Computed properties of ZrV2S4 (Cm)

ZrV2S4 was built from ZrV2Se4 (Cm; itself a constructed crystal) by replacing Se by S.

How was it computed?
VASP relaxed the cell in r2SCAN, with PBE PAW potentials (S, V_sv, Zr_sv), a 500 eV cutoff, Gaussian smearing of 0.1 eV. A copy was also relaxed with PBEsol (VASP) and the machine-learned potential MACE-MPA-0.

Computing times, on virtual CPUs of a shared Intel Xeon server
Method | k-points | One run
r2SCAN (VASP) | 10×6×10 | not given
PBEsol (VASP) | 10×6×10 | not given
OFR2 (VASP) | 10×6×10 | not given
MACE-MPA-0 | n/a | under 1 s on 1 CPU
PBEsol+DMFT (w2dynamics) | 10×6×10 | 14 min on 8 CPUs
One run is the wall time to compute the 7-atom cell from scratch, at fixed geometry with those k-points, plus any analysis of its bands, orbitals and charges, which differs between methods. DMFT's k-points and times are for primitive cells, which can have fewer atoms, and one run covers its bands and all the iterations of its loop.

The formation energy's elemental references include the S8 molecule. Bulk ZrV2S4 was computed with one antiparallel order, which can lower its symmetry. At its relaxed geometry under PBEsol, the parallel order ends about 30 meV per magnetic atom higher, and no other order was tried. That test may not hold for r2SCAN, which finds much larger moments.

What does the calculation predict?
Band gap (eV): r2SCAN gives 0.10, PBEsol gives 0.00
Formation energy (eV/atom): r2SCAN gives −1.516, PBEsol gives −1.242, MACE-MPA-0 gives −1.157
Spin moment per atom (μB): r2SCAN gives 0.00, PBEsol gives 0.08
Volume per atom (Å³): r2SCAN gives 18.49, PBEsol gives 16.59, MACE-MPA-0 gives 17.41

Dynamical mean-field theory (PBEsol+DMFT in w2dynamics; U = 4.9 eV and J = 0.64 eV on V d; a static U of 3 eV on S p) describes the paramagnet at 600 K. Such results depend on U and J, and a gap is typically 0.6 eV off. The paramagnet is an insulator, whose states are 76% V d just below the gap and 35% just above. It has a gap of about 0.5 eV and unscreened d moments of up to 2.8 μB.

What is known of its stability?
At 0 K, MACE-MPA-0 finds no imaginary vibration in a supercell of 14 atoms.

Where are the atoms?
The crystal is monoclinic (Cm). Its primitive cell in fractional coordinates:
a, b, c = 3.608, 6.177, 6.757 Å; α, β, γ = 115.82°, 105.48°, 90°
V 0.7446 0.7149 0.4892
V 0.4861 0.4262 0.9721
S 0.8636 0.1657 0.7273
S 0.6318 0.274 0.2636
S 0.3753 0.6819 0.7506
S 0.1125 0.7242 0.225
Zr 0.0052 0.9963 0.0104